Relaxed structures: GaS on BiITe

In the stack, the two sheets are strained by up to about 3% to share a cell.

The stack (Bi9Ga26I9S26Te9), relaxed in r2SCAN+rVV10:
79
Lattice="12.9776 0 0 -6.4888 11.239 0 0 0 25.9909" pbc="T T F"
I -0.001 2.497 6.985
I 4.324 2.5 6.983
I 8.65 2.495 6.983
I -2.162 6.242 6.984
I 2.162 6.246 6.985
I 6.491 6.244 6.981
I -4.324 9.991 6.984
I 0 9.99 6.986
I 4.328 9.99 6.984
Bi -0.001 0.001 9.078
Bi 4.323 0 9.074
Bi 8.654 0.004 9.073
Bi -2.162 3.747 9.076
Bi 2.166 3.742 9.076
Bi 6.49 3.747 9.075
Bi 0 7.491 9.071
Bi 4.328 7.491 9.073
Bi 8.647 7.492 9.074
Te 10.82 1.247 10.807
Te 2.162 1.253 10.808
Te 6.495 1.256 10.799
Te -0.008 4.989 10.8
Te 4.327 4.99 10.806
Te 8.648 4.996 10.807
Te -2.169 8.749 10.793
Te 2.169 8.736 10.79
Te 6.491 8.74 10.807
S 5.793 0.45 14.412
S 9.288 1.324 14.404
S -0.188 2.186 14.396
S 3.307 3.052 14.398
S 6.794 3.916 14.398
S -2.68 4.78 14.402
S 0.817 5.651 14.415
S 4.301 6.517 14.406
S 7.8 7.372 14.399
S -1.679 8.234 14.421
S 1.806 9.107 14.427
S 5.295 9.973 14.402
S -4.182 10.828 14.4
Ga 0.31 0.171 15.472
Ga 3.801 1.033 15.472
Ga 7.294 1.9 15.472
Ga 10.793 2.763 15.472
Ga 1.31 3.626 15.473
Ga 4.801 4.494 15.472
Ga 8.297 5.355 15.472
Ga -1.186 6.218 15.479
Ga 2.309 7.086 15.481
Ga 5.801 7.953 15.473
Ga -3.684 8.813 15.474
Ga -0.189 9.681 15.481
Ga 3.306 10.549 15.477
Ga 0.31 0.171 17.915
Ga 3.804 1.035 17.913
Ga 7.296 1.899 17.914
Ga 10.792 2.764 17.915
Ga 1.309 3.628 17.915
Ga 4.801 4.495 17.915
Ga 8.297 5.355 17.916
Ga -1.189 6.222 17.916
Ga 2.307 7.086 17.917
Ga 5.801 7.952 17.916
Ga -3.683 8.814 17.915
Ga -0.189 9.679 17.914
Ga 3.305 10.545 17.916
S 5.8 0.458 18.978
S 9.295 1.325 18.979
S -0.189 2.186 18.979
S 3.307 3.052 18.978
S 6.797 3.917 18.981
S -2.686 4.78 18.983
S 0.808 5.644 18.979
S 4.304 6.51 18.981
S 7.796 7.374 18.978
S -1.687 8.24 18.982
S 1.809 9.103 18.98
S 5.301 9.969 18.98
S -4.182 10.834 18.98
